Relaxed structures from a DFT study of the Si vacancy at the threading edge (a-type) dislocation in SiC (P63mc)

They can include metastable forms and reference structures, such as a clean host or a free molecule. Learned potentials proposed many of the starting structures, and made any amorphous part.

The defect in the perfect supercell (C240Si239, charge -3, net moment 1 μB), relaxed in r2SCAN:
479
Lattice="15.3883 -15.992 0 15.3883 15.992 0 0 0 10.0766" pbc="T T T"
Si 13.88 -13.337 0.007
Si 12.314 -10.662 -0.001
Si 18.474 -10.655 -0.001
Si 24.627 -0.003 0
Si 27.725 -0.02 0.008
Si 12.309 10.65 0
C 13.852 -13.321 1.89
C 16.928 -13.322 1.883
C 12.312 -10.656 1.888
C 15.39 -10.656 1.884
C 18.468 -10.651 1.889
C 7.696 -7.997 1.888
C 10.773 -7.994 1.888
C 13.85 -7.992 1.887
C 16.928 -7.991 1.887
C 20.005 -7.991 1.888
C 6.157 -5.331 1.887
C 9.234 -5.33 1.887
C 12.311 -5.329 1.887
C 15.388 -5.327 1.887
C 18.466 -5.327 1.887
C 21.543 -5.329 1.888
C 24.618 -5.333 1.888
C 4.615 -2.665 1.882
C 7.694 -2.666 1.886
C 10.772 -2.665 1.887
C 13.85 -2.664 1.887
C 16.927 -2.663 1.887
C 20.004 -2.664 1.887
C 23.081 -2.666 1.888
C 26.158 -2.669 1.885
C 3.073 0.002 1.88
C 6.158 -0.002 1.888
C 9.234 -0.001 1.888
C 12.312 0 1.887
C 15.389 0.001 1.887
C 18.466 0.001 1.888
C 21.543 0 1.888
C 24.619 -0.003 1.889
C 27.697 -0.005 1.891
C 4.615 2.666 1.887
C 7.693 2.664 1.888
C 10.771 2.664 1.888
C 13.85 2.665 1.888
C 16.928 2.666 1.888
C 20.006 2.665 1.888
C 23.085 2.664 1.888
C 26.163 2.664 1.888
C 6.154 5.332 1.888
C 9.23 5.328 1.888
C 12.31 5.329 1.888
C 15.389 5.33 1.888
C 18.467 5.33 1.888
C 21.547 5.329 1.888
C 24.624 5.33 1.888
C 7.692 7.995 1.888
C 10.768 7.992 1.889
C 13.848 7.994 1.888
C 16.928 7.995 1.888
C 20.008 7.994 1.888
C 12.304 10.654 1.89
C 15.387 10.66 1.888
C 18.47 10.658 1.888
C 13.846 13.323 1.884
C 16.923 13.328 1.881
C 30.762 0.008 2.024
Si 15.394 -14.267 2.499
Si 13.857 -11.562 2.516
Si 16.927 -11.567 2.51
Si 9.235 -8.886 2.518
Si 12.313 -8.888 2.518
Si 15.39 -8.892 2.517
Si 18.465 -8.888 2.519
Si 21.541 -8.887 2.518
Si 7.691 -6.217 2.517
Si 10.77 -6.219 2.518
Si 13.85 -6.221 2.518
Si 16.928 -6.221 2.518
Si 20.006 -6.219 2.518
Si 23.084 -6.219 2.518
Si 9.227 -3.552 2.517
Si 12.308 -3.553 2.518
Si 15.388 -3.554 2.518
Si 18.468 -3.553 2.518
Si 21.548 -3.553 2.518
Si 24.63 -3.552 2.517
Si 6.143 -3.548 2.515
Si 1.485 -0.858 2.487
Si 4.592 -0.881 2.508
Si 7.684 -0.887 2.518
Si 10.768 -0.887 2.518
Si 13.848 -0.887 2.518
Si 16.928 -0.887 2.518
Si 20.008 -0.887 2.518
Si 23.09 -0.888 2.519
Si 26.176 -0.888 2.517
Si 29.286 -0.868 2.501
Si 3.058 1.767 2.51
Si 6.142 1.774 2.516
Si 9.226 1.776 2.518
Si 12.308 1.778 2.518
Si 15.388 1.779 2.518
Si 18.468 1.779 2.518
Si 21.55 1.777 2.518
Si 24.633 1.773 2.518
Si 27.718 1.766 2.514
Si 4.608 4.434 2.517
Si 7.687 4.439 2.518
Si 10.769 4.443 2.518
Si 13.849 4.445 2.518
Si 16.928 4.446 2.518
Si 20.008 4.444 2.518
Si 23.089 4.44 2.518
Si 26.169 4.436 2.518
Si 9.231 7.106 2.519
Si 12.311 7.111 2.518
Si 15.388 7.114 2.518
Si 18.465 7.113 2.518
Si 21.544 7.108 2.518
Si 10.775 9.774 2.52
Si 13.852 9.783 2.517
Si 16.924 9.785 2.517
Si 20 9.779 2.518
Si 12.326 12.446 2.511
Si 15.387 12.459 2.511
Si 18.447 12.453 2.508
C 15.389 -14.188 4.421
C 13.85 -11.54 4.41
C 16.929 -11.539 4.405
C 9.235 -8.885 4.413
C 12.311 -8.881 4.413
C 15.389 -8.878 4.412
C 18.467 -8.878 4.414
C 21.542 -8.885 4.413
C 7.696 -6.22 4.413
C 10.773 -6.217 4.413
C 13.85 -6.215 4.413
C 16.927 -6.214 4.413
C 20.004 -6.216 4.413
C 23.079 -6.221 4.413
C 6.157 -3.555 4.41
C 9.234 -3.553 4.412
C 12.311 -3.552 4.412
C 15.388 -3.551 4.413
C 18.465 -3.551 4.413
C 21.542 -3.553 4.413
C 24.617 -3.557 4.412
C 1.556 -0.899 4.413
C 4.622 -0.891 4.404
C 7.697 -0.889 4.413
C 10.773 -0.888 4.413
C 13.85 -0.887 4.413
C 16.927 -0.886 4.413
C 20.004 -0.887 4.413
C 23.08 -0.889 4.414
C 26.153 -0.893 4.411
C 29.215 -0.903 4.421
C 3.074 1.777 4.411
C 6.153 1.776 4.413
C 9.232 1.777 4.413
C 12.311 1.778 4.413
C 15.389 1.778 4.413
C 18.467 1.778 4.413
C 21.545 1.777 4.414
C 24.624 1.776 4.414
C 27.704 1.774 4.412
C 4.615 4.442 4.413
C 7.692 4.441 4.413
C 10.771 4.442 4.413
C 13.849 4.443 4.413
C 16.928 4.443 4.413
C 20.006 4.442 4.414
C 23.085 4.441 4.414
C 26.163 4.441 4.414
C 9.23 7.105 4.414
C 12.309 7.107 4.414
C 15.388 7.108 4.414
C 18.467 7.108 4.414
C 21.546 7.106 4.413
C 10.767 9.768 4.415
C 13.848 9.772 4.414
C 16.926 9.773 4.414
C 20.007 9.77 4.414
C 12.302 12.43 4.406
C 15.386 12.44 4.411
C 18.47 12.433 4.404
Si 13.867 -13.329 5.038
Si 16.915 -13.326 5.041
Si 12.319 -10.666 5.037
Si 15.392 -10.666 5.035
Si 18.46 -10.666 5.038
Si 7.697 -7.996 5.037
Si 10.775 -7.997 5.037
Si 13.852 -7.998 5.036
Si 16.927 -7.998 5.037
Si 20.002 -7.997 5.037
Si 6.152 -5.327 5.036
Si 9.232 -5.33 5.036
Si 12.311 -5.331 5.036
Si 15.389 -5.331 5.036
Si 18.466 -5.331 5.036
Si 21.544 -5.33 5.037
Si 24.622 -5.33 5.037
Si 4.607 -2.661 5.034
Si 7.688 -2.664 5.036
Si 10.769 -2.665 5.036
Si 13.849 -2.665 5.036
Si 16.928 -2.665 5.036
Si 20.007 -2.665 5.037
Si 23.087 -2.666 5.037
Si 26.167 -2.666 5.036
Si 0.002 -0.001 5.013
Si 3.066 -0.01 5.039
Si 6.143 -0.003 5.037
Si 9.227 -0.001 5.037
Si 12.308 0.001 5.036
Si 15.388 0.002 5.036
Si 18.468 0.001 5.037
Si 21.549 -0.001 5.037
Si 24.631 -0.004 5.038
Si 27.71 -0.014 5.039
Si 4.599 2.656 5.041
Si 7.683 2.661 5.037
Si 10.767 2.665 5.037
Si 13.848 2.668 5.037
Si 16.928 2.668 5.037
Si 20.009 2.666 5.037
Si 23.092 2.662 5.037
Si 26.177 2.656 5.039
Si 6.146 5.325 5.037
Si 9.227 5.329 5.037
Si 12.308 5.334 5.037
Si 15.388 5.336 5.037
Si 18.468 5.335 5.037
Si 21.549 5.331 5.037
Si 24.63 5.327 5.037
Si 7.691 7.994 5.037
Si 10.769 7.997 5.038
Si 13.849 8.005 5.038
Si 16.927 8.006 5.038
Si 20.006 8 5.037
Si 12.311 10.668 5.039
Si 15.388 10.68 5.041
Si 18.463 10.672 5.037
Si 13.843 13.336 5.042
Si 16.93 13.341 5.039
C 13.851 -13.321 6.918
C 16.925 -13.312 6.911
C 12.312 -10.66 6.926
C 15.389 -10.655 6.924
C 18.468 -10.657 6.926
C 7.696 -7.997 6.926
C 10.772 -7.995 6.926
C 13.85 -7.992 6.925
C 16.928 -7.991 6.925
C 20.006 -7.992 6.925
C 6.157 -5.333 6.925
C 9.234 -5.33 6.925
C 12.311 -5.328 6.925
C 15.388 -5.327 6.925
C 18.466 -5.327 6.925
C 21.543 -5.329 6.926
C 24.619 -5.333 6.926
C 4.619 -2.667 6.922
C 7.696 -2.666 6.925
C 10.773 -2.665 6.925
C 13.85 -2.663 6.925
C 16.927 -2.663 6.925
C 20.004 -2.663 6.926
C 23.081 -2.665 6.926
C 26.156 -2.669 6.925
C 0.009 -0.006 6.91
C 3.083 -0.006 6.91
C 6.155 0 6.925
C 9.235 0 6.925
C 12.312 0.001 6.925
C 15.389 0.001 6.926
C 18.466 0.001 6.926
C 21.543 0.001 6.926
C 24.622 -0.001 6.927
C 27.695 -0.004 6.919
C 4.612 2.664 6.929
C 7.692 2.664 6.926
C 10.771 2.665 6.926
C 13.85 2.666 6.926
C 16.928 2.666 6.926
C 20.006 2.665 6.926
C 23.085 2.664 6.926
C 26.164 2.664 6.928
C 6.154 5.33 6.926
C 9.231 5.328 6.926
C 12.31 5.33 6.926
C 15.389 5.33 6.926
C 18.467 5.33 6.926
C 21.546 5.329 6.926
C 24.624 5.33 6.926
C 7.692 7.995 6.926
C 10.769 7.992 6.926
C 13.849 7.995 6.927
C 16.927 7.996 6.926
C 20.007 7.993 6.926
C 12.309 10.657 6.926
C 15.387 10.664 6.93
C 18.466 10.659 6.925
C 13.837 13.321 6.912
C 16.934 13.324 6.911
Si 15.395 -12.451 7.556
Si 12.327 -12.449 7.564
Si 18.45 -12.449 7.574
Si 10.779 -9.777 7.557
Si 13.854 -9.778 7.557
Si 16.928 -9.778 7.557
Si 20 -9.775 7.558
Si 9.234 -7.108 7.556
Si 12.312 -7.109 7.556
Si 15.389 -7.11 7.556
Si 18.466 -7.109 7.556
Si 21.543 -7.107 7.557
Si 4.61 -4.436 7.556
Si 7.69 -4.44 7.556
Si 10.77 -4.442 7.556
Si 13.849 -4.443 7.556
Si 16.927 -4.442 7.556
Si 20.006 -4.442 7.556
Si 23.086 -4.441 7.557
Si 26.165 -4.441 7.558
Si 3.061 -1.768 7.556
Si 6.145 -1.775 7.556
Si 9.228 -1.777 7.556
Si 12.309 -1.777 7.556
Si 15.388 -1.776 7.556
Si 18.468 -1.776 7.556
Si 21.548 -1.777 7.557
Si 24.63 -1.778 7.557
Si 27.714 -1.776 7.557
Si 1.539 0.891 7.602
Si 4.593 0.881 7.572
Si 7.685 0.885 7.558
Si 10.768 0.888 7.557
Si 13.848 0.89 7.556
Si 16.928 0.89 7.556
Si 20.009 0.889 7.557
Si 23.092 0.886 7.558
Si 26.179 0.881 7.565
Si 29.265 0.873 7.553
Si 6.142 3.547 7.559
Si 24.634 3.548 7.558
Si 9.225 3.551 7.557
Si 12.308 3.555 7.557
Si 15.388 3.557 7.557
Si 18.469 3.556 7.557
Si 21.551 3.552 7.557
Si 7.689 6.216 7.557
Si 10.768 6.219 7.557
Si 13.849 6.224 7.557
Si 16.928 6.225 7.557
Si 20.008 6.221 7.557
Si 23.088 6.217 7.557
Si 9.232 8.884 7.557
Si 12.309 8.889 7.559
Si 15.388 8.898 7.56
Si 18.466 8.892 7.558
Si 21.543 8.887 7.556
Si 13.851 11.568 7.574
Si 16.923 11.572 7.573
Si 15.386 14.213 7.602
C 15.396 -12.426 9.447
C 3.076 -1.776 9.445
C 6.158 -1.779 9.45
C 27.694 -1.79 9.448
C 1.688 0.992 9.373
C 29.076 0.983 9.378
C 15.375 14.035 9.375
C 12.312 -12.423 9.457
C 18.479 -12.395 9.461
C 10.771 -9.767 9.452
C 13.851 -9.765 9.451
C 16.93 -9.761 9.451
C 20.014 -9.754 9.452
C 9.233 -7.106 9.451
C 12.311 -7.104 9.451
C 15.388 -7.102 9.451
C 18.467 -7.101 9.451
C 21.546 -7.101 9.452
C 26.154 -4.45 9.452
C 4.62 -4.446 9.45
C 7.696 -4.443 9.451
C 10.772 -4.441 9.451
C 13.849 -4.44 9.451
C 16.927 -4.439 9.451
C 20.005 -4.439 9.451
C 23.081 -4.441 9.452
C 9.235 -1.777 9.451
C 12.311 -1.776 9.451
C 15.388 -1.775 9.451
C 18.465 -1.775 9.451
C 21.542 -1.777 9.452
C 24.618 -1.78 9.452
C 4.646 0.881 9.459
C 7.708 0.887 9.451
C 10.777 0.888 9.451
C 13.851 0.888 9.451
C 16.927 0.889 9.451
C 20.003 0.888 9.452
C 23.078 0.887 9.452
C 26.149 0.881 9.457
C 6.158 3.556 9.453
C 9.233 3.551 9.452
C 12.311 3.552 9.452
C 15.389 3.552 9.452
C 18.467 3.552 9.452
C 21.546 3.551 9.452
C 24.624 3.553 9.453
C 7.695 6.219 9.452
C 10.768 6.211 9.452
C 13.849 6.215 9.452
C 16.928 6.216 9.452
C 20.009 6.213 9.452
C 23.085 6.218 9.452
C 9.231 8.881 9.452
C 12.3 8.865 9.452
C 15.388 8.879 9.453
C 18.474 8.87 9.452
C 21.546 8.882 9.451
C 13.82 11.515 9.461
C 16.949 11.526 9.46
Si 16.933 -13.373 10.057
Si 15.394 -10.671 10.072
Si 7.694 -7.996 10.075
Si 10.771 -7.996 10.075
Si 13.85 -7.999 10.074
Si 16.928 -7.998 10.074
Si 20.009 -7.992 10.075
Si 6.149 -5.326 10.073
Si 9.229 -5.329 10.074
Si 12.309 -5.331 10.074
Si 15.388 -5.331 10.074
Si 18.467 -5.33 10.074
Si 21.548 -5.328 10.075
Si 24.625 -5.33 10.075
Si 4.593 -2.654 10.068
Si 7.685 -2.663 10.073
Si 10.768 -2.664 10.074
Si 13.848 -2.665 10.074
Si 16.928 -2.665 10.074
Si 20.008 -2.664 10.075
Si 23.089 -2.664 10.075
Si 26.174 -2.666 10.072
Si 3.02 0.025 10.054
Si 6.153 0.002 10.074
Si 9.232 0.001 10.074
Si 12.31 0.001 10.075
Si 15.389 0.001 10.075
Si 18.468 0.001 10.075
Si 21.547 0 10.075
Si 4.601 2.657 10.07
Si 7.687 2.662 10.074
Si 10.769 2.665 10.075
Si 13.849 2.667 10.075
Si 16.928 2.667 10.075
Si 20.009 2.666 10.075
Si 23.091 2.662 10.075
Si 26.177 2.657 10.075
Si 6.152 5.328 10.074
Si 9.229 5.327 10.075
Si 12.31 5.331 10.075
Si 15.389 5.333 10.075
Si 18.467 5.332 10.075
Si 21.548 5.328 10.075
Si 24.627 5.327 10.075
Si 7.694 7.995 10.075
Si 10.77 7.99 10.075
Si 13.85 8 10.074
Si 16.927 8.001 10.074
Si 20.006 7.994 10.075
Si 15.388 10.678 10.07
Si 18.464 10.659 10.075
Si 13.894 13.343 10.058
Si 16.878 13.363 10.055

The defect in the perfect supercell (C240Si239, charge -3, net moment 1 μB), relaxed in r2SCAN:
479
Lattice="15.3883 -15.992 0 15.3883 15.992 0 0 0 10.0766" pbc="T T T"
C 13.851 -13.328 1.887
C 16.927 -13.315 1.891
C 12.311 -10.661 1.887
C 15.385 -10.655 1.882
C 18.468 -10.655 1.882
C 7.695 -7.998 1.887
C 10.772 -7.996 1.887
C 13.848 -7.993 1.886
C 16.927 -7.994 1.885
C 20.005 -7.992 1.886
C 6.157 -5.333 1.887
C 9.234 -5.331 1.886
C 12.31 -5.329 1.886
C 15.388 -5.329 1.886
C 18.466 -5.329 1.886
C 21.544 -5.329 1.886
C 24.62 -5.331 1.886
C 4.62 -2.671 1.882
C 7.695 -2.666 1.885
C 10.773 -2.664 1.886
C 13.85 -2.664 1.886
C 16.927 -2.664 1.886
C 20.004 -2.664 1.886
C 23.081 -2.665 1.886
C 26.158 -2.666 1.885
C 3.087 -0.006 1.891
C 6.161 -0.001 1.882
C 9.236 0 1.887
C 12.312 0 1.887
C 15.389 0.001 1.886
C 18.465 0.001 1.886
C 21.542 0 1.887
C 24.618 0 1.887
C 27.693 -0.001 1.882
C 30.766 -0.006 1.891
C 4.615 2.664 1.887
C 7.694 2.665 1.887
C 10.772 2.665 1.887
C 13.85 2.665 1.887
C 16.927 2.665 1.887
C 20.004 2.665 1.887
C 23.082 2.665 1.887
C 26.16 2.665 1.887
C 6.155 5.331 1.887
C 9.232 5.33 1.887
C 12.31 5.33 1.887
C 15.388 5.33 1.887
C 18.466 5.33 1.887
C 21.544 5.33 1.887
C 24.622 5.33 1.887
C 7.693 7.996 1.887
C 10.77 7.994 1.887
C 13.849 7.995 1.887
C 16.927 7.995 1.887
C 20.005 7.995 1.887
C 12.308 10.658 1.887
C 15.388 10.66 1.887
C 18.466 10.66 1.887
C 13.846 13.321 1.882
C 16.927 13.327 1.887
Si 15.399 -14.222 2.535
Si 13.858 -11.558 2.521
Si 16.927 -11.552 2.526
Si 9.235 -8.886 2.518
Si 12.314 -8.89 2.518
Si 15.389 -8.892 2.519
Si 18.465 -8.892 2.519
Si 21.54 -8.89 2.518
Si 7.692 -6.218 2.518
Si 10.771 -6.22 2.517
Si 13.849 -6.222 2.517
Si 16.927 -6.225 2.517
Si 20.005 -6.222 2.517
Si 23.083 -6.22 2.517
Si 9.228 -3.552 2.517
Si 12.308 -3.554 2.517
Si 15.388 -3.556 2.517
Si 18.466 -3.556 2.517
Si 21.546 -3.554 2.517
Si 24.626 -3.552 2.517
Si 6.149 -3.549 2.519
Si 1.538 -0.876 2.535
Si 4.614 -0.888 2.527
Si 7.686 -0.886 2.519
Si 10.768 -0.887 2.518
Si 13.848 -0.888 2.517
Si 16.927 -0.889 2.517
Si 20.006 -0.888 2.517
Si 23.087 -0.887 2.518
Si 26.168 -0.886 2.52
Si 29.24 -0.888 2.527
Si 3.066 1.77 2.535
Si 6.143 1.773 2.521
Si 9.225 1.776 2.518
Si 12.307 1.777 2.518
Si 15.387 1.778 2.517
Si 18.467 1.778 2.517
Si 21.547 1.777 2.518
Si 24.629 1.776 2.519
Si 27.711 1.773 2.521
Si 4.607 4.434 2.521
Si 7.687 4.438 2.519
Si 10.768 4.442 2.518
Si 13.848 4.444 2.518
Si 16.927 4.444 2.518
Si 20.006 4.444 2.518
Si 23.086 4.442 2.518
Si 26.167 4.438 2.519
Si 9.23 7.106 2.518
Si 12.31 7.109 2.518
Si 15.388 7.112 2.518
Si 18.466 7.112 2.518
Si 21.544 7.109 2.518
Si 10.773 9.774 2.518
Si 13.852 9.779 2.519
Si 16.927 9.781 2.519
Si 20.003 9.779 2.519
Si 12.317 12.443 2.52
Si 15.391 12.449 2.521
Si 18.463 12.45 2.521
C 15.391 -14.217 4.422
C 13.851 -11.549 4.414
C 16.927 -11.538 4.399
C 9.234 -8.886 4.413
C 12.311 -8.884 4.413
C 15.386 -8.878 4.412
C 18.468 -8.878 4.412
C 21.543 -8.884 4.413
C 7.697 -6.222 4.412
C 10.773 -6.219 4.412
C 13.849 -6.215 4.412
C 16.927 -6.215 4.411
C 20.005 -6.215 4.412
C 23.081 -6.219 4.412
C 6.16 -3.559 4.412
C 9.236 -3.555 4.412
C 12.312 -3.552 4.412
C 15.389 -3.551 4.412
C 18.465 -3.551 4.412
C 21.542 -3.552 4.412
C 24.618 -3.555 4.412
C 1.538 -0.886 4.422
C 4.626 -0.895 4.4
C 7.7 -0.89 4.412
C 10.776 -0.888 4.412
C 13.851 -0.887 4.412
C 16.927 -0.887 4.412
C 20.003 -0.887 4.412
C 23.078 -0.888 4.412
C 26.154 -0.89 4.412
C 29.227 -0.895 4.399
C 3.074 1.775 4.422
C 6.155 1.775 4.414
C 9.234 1.777 4.413
C 12.312 1.777 4.413
C 15.389 1.778 4.412
C 18.465 1.778 4.412
C 21.543 1.777 4.413
C 24.62 1.777 4.413
C 27.699 1.775 4.414
C 4.615 4.443 4.413
C 7.693 4.442 4.413
C 10.772 4.442 4.413
C 13.85 4.442 4.413
C 16.927 4.442 4.413
C 20.005 4.442 4.413
C 23.082 4.442 4.413
C 26.161 4.442 4.413
C 9.231 7.106 4.413
C 12.31 7.106 4.413
C 15.388 7.107 4.413
C 18.466 7.107 4.413
C 21.544 7.106 4.413
C 10.769 9.769 4.412
C 13.848 9.771 4.413
C 16.927 9.772 4.413
C 20.006 9.771 4.413
C 12.306 12.433 4.412
C 15.387 12.438 4.414
C 18.467 12.438 4.414
Si 12.322 -10.668 5.039
Si 15.398 -10.669 5.048
Si 18.456 -10.669 5.048
Si 7.698 -7.997 5.037
Si 10.776 -7.999 5.037
Si 13.853 -7.998 5.038
Si 16.927 -8.001 5.037
Si 20.001 -7.998 5.038
Si 6.156 -5.327 5.038
Si 9.233 -5.33 5.036
Si 12.311 -5.331 5.036
Si 15.389 -5.332 5.035
Si 18.465 -5.333 5.035
Si 21.543 -5.331 5.036
Si 24.621 -5.33 5.036
Si 4.614 -2.653 5.048
Si 7.69 -2.663 5.037
Si 10.77 -2.665 5.035
Si 13.849 -2.666 5.035
Si 16.927 -2.666 5.035
Si 20.005 -2.666 5.035
Si 23.084 -2.665 5.036
Si 26.164 -2.663 5.037
Si 6.143 -0.005 5.048
Si 9.228 -0.001 5.038
Si 12.309 0 5.036
Si 15.388 0 5.035
Si 18.466 0 5.036
Si 21.545 0 5.036
Si 24.626 -0.001 5.038
Si 27.711 -0.005 5.048
Si 7.681 2.66 5.039
Si 10.766 2.664 5.037
Si 13.847 2.666 5.036
Si 16.927 2.667 5.036
Si 20.007 2.666 5.036
Si 23.088 2.664 5.037
Si 26.173 2.66 5.039
Si 6.144 5.324 5.039
Si 9.225 5.327 5.037
Si 12.307 5.331 5.036
Si 15.387 5.334 5.036
Si 18.467 5.334 5.036
Si 21.547 5.331 5.037
Si 24.629 5.327 5.037
Si 7.689 7.993 5.037
Si 10.768 7.995 5.037
Si 13.848 8.001 5.037
Si 16.927 8.003 5.037
Si 20.006 8.001 5.037
Si 12.31 10.665 5.038
Si 15.389 10.674 5.039
Si 18.465 10.674 5.039
Si 13.851 13.339 5.048
Si 13.869 -13.338 5.051
Si 16.927 -13.337 5.117
Si 0.009 0.005 5.117
Si 3.068 0.005 5.117
Si 4.596 2.654 5.051
Si 16.927 13.349 5.051
C 13.848 -13.326 6.928
C 16.927 -13.185 6.905
C 12.306 -10.659 6.926
C 15.365 -10.635 6.931
C 18.489 -10.635 6.931
C 10.771 -7.995 6.926
C 13.841 -7.981 6.925
C 16.927 -7.989 6.925
C 20.013 -7.981 6.925
C 6.163 -5.346 6.926
C 9.234 -5.332 6.925
C 12.308 -5.325 6.925
C 15.388 -5.327 6.924
C 18.466 -5.327 6.924
C 21.546 -5.324 6.925
C 24.62 -5.332 6.925
C 4.627 -2.699 6.931
C 7.699 -2.668 6.925
C 10.774 -2.664 6.925
C 13.85 -2.663 6.924
C 16.927 -2.663 6.924
C 20.004 -2.663 6.924
C 23.08 -2.664 6.925
C 26.155 -2.668 6.925
C 3.2 -0.071 6.905
C 30.654 -0.071 6.905
C 6.189 0.007 6.931
C 9.249 0.001 6.926
C 12.317 0.001 6.925
C 15.39 0.001 6.925
C 18.464 0.001 6.925
C 21.537 0.001 6.925
C 24.605 0.001 6.926
C 27.665 0.006 6.931
C 4.617 2.666 6.928
C 7.698 2.668 6.926
C 10.774 2.666 6.926
C 13.851 2.666 6.925
C 16.927 2.666 6.925
C 20.003 2.666 6.925
C 23.08 2.666 6.926
C 26.156 2.667 6.926
C 6.159 5.333 6.926
C 9.234 5.33 6.925
C 12.311 5.33 6.925
C 15.389 5.329 6.925
C 18.466 5.329 6.925
C 21.543 5.33 6.926
C 24.62 5.33 6.926
C 7.695 7.997 6.926
C 10.769 7.99 6.925
C 13.849 7.993 6.926
C 16.927 7.992 6.926
C 20.005 7.993 6.926
C 23.085 7.99 6.925
C 12.303 10.646 6.926
C 15.388 10.655 6.927
C 18.466 10.655 6.926
C 13.838 13.293 6.931
C 16.927 13.324 6.928
Si 15.432 -12.466 7.54
Si 18.421 -12.466 7.54
Si 16.927 -9.788 7.547
Si 6.142 -1.77 7.548
Si 27.712 -1.77 7.548
Si 3.075 -1.725 7.541
Si 4.569 0.864 7.541
Si 29.285 0.864 7.541
Si 15.391 14.267 7.541
Si 12.33 -12.449 7.553
Si 10.777 -9.777 7.555
Si 13.851 -9.769 7.552
Si 20.003 -9.769 7.552
Si 9.234 -7.108 7.555
Si 12.31 -7.104 7.555
Si 15.388 -7.111 7.553
Si 18.466 -7.111 7.553
Si 21.544 -7.104 7.555
Si 4.621 -4.443 7.553
Si 7.691 -4.441 7.554
Si 10.769 -4.44 7.555
Si 13.849 -4.443 7.555
Si 16.927 -4.444 7.554
Si 20.005 -4.443 7.555
Si 23.085 -4.44 7.555
Si 26.163 -4.441 7.554
Si 9.229 -1.774 7.554
Si 12.309 -1.776 7.555
Si 15.388 -1.777 7.555
Si 18.466 -1.777 7.555
Si 21.545 -1.776 7.555
Si 24.625 -1.774 7.554
Si 7.695 0.885 7.553
Si 10.774 0.888 7.555
Si 13.85 0.889 7.555
Si 16.927 0.889 7.555
Si 20.004 0.889 7.555
Si 23.081 0.888 7.556
Si 26.159 0.885 7.553
Si 6.136 3.543 7.553
Si 9.225 3.551 7.556
Si 12.308 3.554 7.556
Si 15.388 3.555 7.556
Si 18.467 3.555 7.556
Si 21.546 3.554 7.556
Si 24.629 3.551 7.556
Si 7.688 6.215 7.555
Si 10.767 6.217 7.556
Si 13.848 6.221 7.556
Si 16.927 6.222 7.556
Si 20.006 6.221 7.556
Si 23.087 6.217 7.556
Si 9.232 8.884 7.555
Si 12.307 8.882 7.556
Si 15.389 8.891 7.556
Si 18.465 8.891 7.556
Si 21.547 8.882 7.556
Si 13.845 11.549 7.553
Si 16.927 11.571 7.553
C 15.382 -12.429 9.45
C 18.472 -12.429 9.449
C 13.844 -9.766 9.45
C 16.927 -9.771 9.448
C 20.01 -9.766 9.45
C 15.387 -7.105 9.45
C 18.466 -7.105 9.45
C 4.619 -4.451 9.45
C 16.927 -4.441 9.45
C 3.082 -1.787 9.45
C 6.156 -1.778 9.448
C 9.234 -1.776 9.45
C 27.698 -1.778 9.448
C 4.627 0.889 9.45
C 7.702 0.89 9.45
C 26.152 0.89 9.45
C 29.227 0.889 9.45
C 15.383 14.205 9.45
C 12.309 -12.437 9.451
C 10.77 -9.772 9.451
C 9.232 -7.107 9.451
C 12.308 -7.104 9.451
C 21.546 -7.103 9.451
C 7.694 -4.443 9.45
C 10.771 -4.44 9.45
C 13.849 -4.441 9.45
C 20.005 -4.441 9.45
C 23.083 -4.44 9.45
C 26.16 -4.443 9.45
C 12.311 -1.776 9.45
C 15.389 -1.776 9.45
C 18.465 -1.776 9.45
C 21.543 -1.776 9.45
C 24.62 -1.776 9.45
C 10.776 0.889 9.451
C 13.851 0.889 9.451
C 16.927 0.889 9.45
C 20.003 0.889 9.451
C 23.078 0.889 9.451
C 6.156 3.555 9.451
C 9.235 3.554 9.451
C 12.312 3.553 9.451
C 15.389 3.553 9.451
C 18.465 3.553 9.451
C 21.542 3.553 9.451
C 24.62 3.554 9.451
C 7.696 6.22 9.451
C 10.772 6.218 9.451
C 13.85 6.217 9.451
C 16.927 6.217 9.451
C 20.005 6.217 9.451
C 23.082 6.217 9.451
C 9.233 8.884 9.451
C 12.309 8.88 9.451
C 15.388 8.881 9.451
C 18.466 8.881 9.451
C 21.545 8.88 9.451
C 13.846 11.541 9.45
C 16.927 11.547 9.451
C 1.539 0.888 9.647
Si 13.863 -13.335 10.069
Si 16.927 -13.324 10.051
Si 12.316 -10.667 10.073
Si 15.387 -10.671 10.069
Si 18.466 -10.671 10.069
Si 7.694 -7.996 10.074
Si 10.772 -7.998 10.074
Si 13.848 -8 10.074
Si 16.927 -8.006 10.071
Si 20.006 -8 10.074
Si 6.151 -5.329 10.074
Si 9.229 -5.329 10.073
Si 12.308 -5.331 10.074
Si 15.388 -5.335 10.073
Si 18.466 -5.335 10.073
Si 21.546 -5.331 10.074
Si 24.625 -5.329 10.074
Si 4.607 -2.661 10.069
Si 7.684 -2.66 10.072
Si 10.766 -2.663 10.073
Si 13.847 -2.666 10.073
Si 16.927 -2.667 10.073
Si 20.007 -2.666 10.073
Si 23.088 -2.663 10.073
Si 26.169 -2.661 10.072
Si 3.08 -0.002 10.051
Si 6.146 0.006 10.069
Si 9.227 0.003 10.074
Si 12.308 0.001 10.074
Si 15.388 0 10.074
Si 18.466 0 10.074
Si 21.546 0.001 10.074
Si 24.627 0.002 10.074
Si 27.708 0.005 10.069
Si 4.603 2.658 10.069
Si 7.686 2.664 10.073
Si 10.768 2.665 10.074
Si 13.848 2.666 10.074
Si 16.927 2.666 10.074
Si 20.006 2.666 10.074
Si 23.086 2.665 10.074
Si 26.168 2.663 10.073
Si 6.15 5.325 10.073
Si 9.229 5.329 10.074
Si 12.309 5.331 10.074
Si 15.388 5.333 10.074
Si 18.466 5.333 10.074
Si 21.545 5.331 10.074
Si 24.625 5.329 10.074
Si 7.694 7.994 10.074
Si 10.772 7.996 10.074
Si 13.85 7.999 10.074
Si 16.927 8 10.074
Si 20.004 7.999 10.074
Si 12.315 10.663 10.074
Si 15.39 10.669 10.073
Si 18.463 10.669 10.073
Si 13.859 13.331 10.069
Si 16.927 13.342 10.069
Si 15.386 15.99 10.051
